Relaxed crystal structures

SrBi3O6 (R-3), relaxed in r2SCAN+rVV10:
{"group": "R-3", "cell": {"a": 9.656, "c": 11.951}, "sites": [["Sr", "3a", 0, 0, 0], ["Sr", "3b", 0, 0, 0.5], ["Bi", "18f", 0.0169, 0.2701, 0.2267], ["O", "18f", -0.0838, 0.1801, 0.4006], ["O", "18f", 0.0394, 0.1879, 0.8419]]}

SrBi3O6 (R-3), relaxed in PBEsol:
{"group": "R-3", "cell": {"a": 9.749, "c": 12.027}, "sites": [["Sr", "3a", 0, 0, 0], ["Sr", "3b", 0, 0, 0.5], ["Bi", "18f", 0.025, 0.2646, 0.218], ["O", "18f", -0.0409, 0.2042, 0.3991], ["O", "18f", 0.0367, 0.188, 0.8498]]}

Bi3MgO6 (R-3), relaxed in r2SCAN+rVV10:
{"group": "R-3", "cell": {"a": 9.905, "c": 10.554}, "sites": [["Mg", "3a", 0, 0, 0], ["Mg", "3b", 0, 0, 0.5], ["Bi", "18f", 0.0476, 0.262, 0.199], ["O", "18f", 0.0466, 0.2019, 0.3951], ["O", "18f", 0.0234, 0.1771, 0.8787]]}

MgSb3O6 (R-3), relaxed in r2SCAN+rVV10:
{"group": "R-3", "cell": {"a": 9.259, "c": 10.96}, "sites": [["Mg", "3a", 0, 0, 0], ["Mg", "3b", 0, 0, 0.5], ["Sb", "18f", -0.0055, 0.2548, 0.253], ["O", "18f", -0.119, 0.1071, 0.3938], ["O", "18f", 0.0741, 0.1943, 0.8811]]}

CaSb3O6 (R-3), relaxed in r2SCAN+rVV10:
{"group": "R-3", "cell": {"a": 9.527, "c": 11.6}, "sites": [["Ca", "3a", 0, 0, 0], ["Ca", "3b", 0, 0, 0.5], ["Sb", "18f", -0.0117, 0.2514, 0.2485], ["O", "18f", -0.1231, 0.1192, 0.3836], ["O", "18f", 0.0598, 0.1942, 0.8628]]}

BaBi3O6 (R-3), relaxed in r2SCAN+rVV10:
{"group": "R-3", "cell": {"a": 9.803, "c": 12.037}, "sites": [["Ba", "3a", 0, 0, 0], ["Ba", "3b", 0, 0, 0.5], ["Bi", "18f", 0.0095, 0.2729, 0.2294], ["O", "18f", -0.0999, 0.1863, 0.4012], ["O", "18f", 0.0392, 0.1907, 0.8275]]}
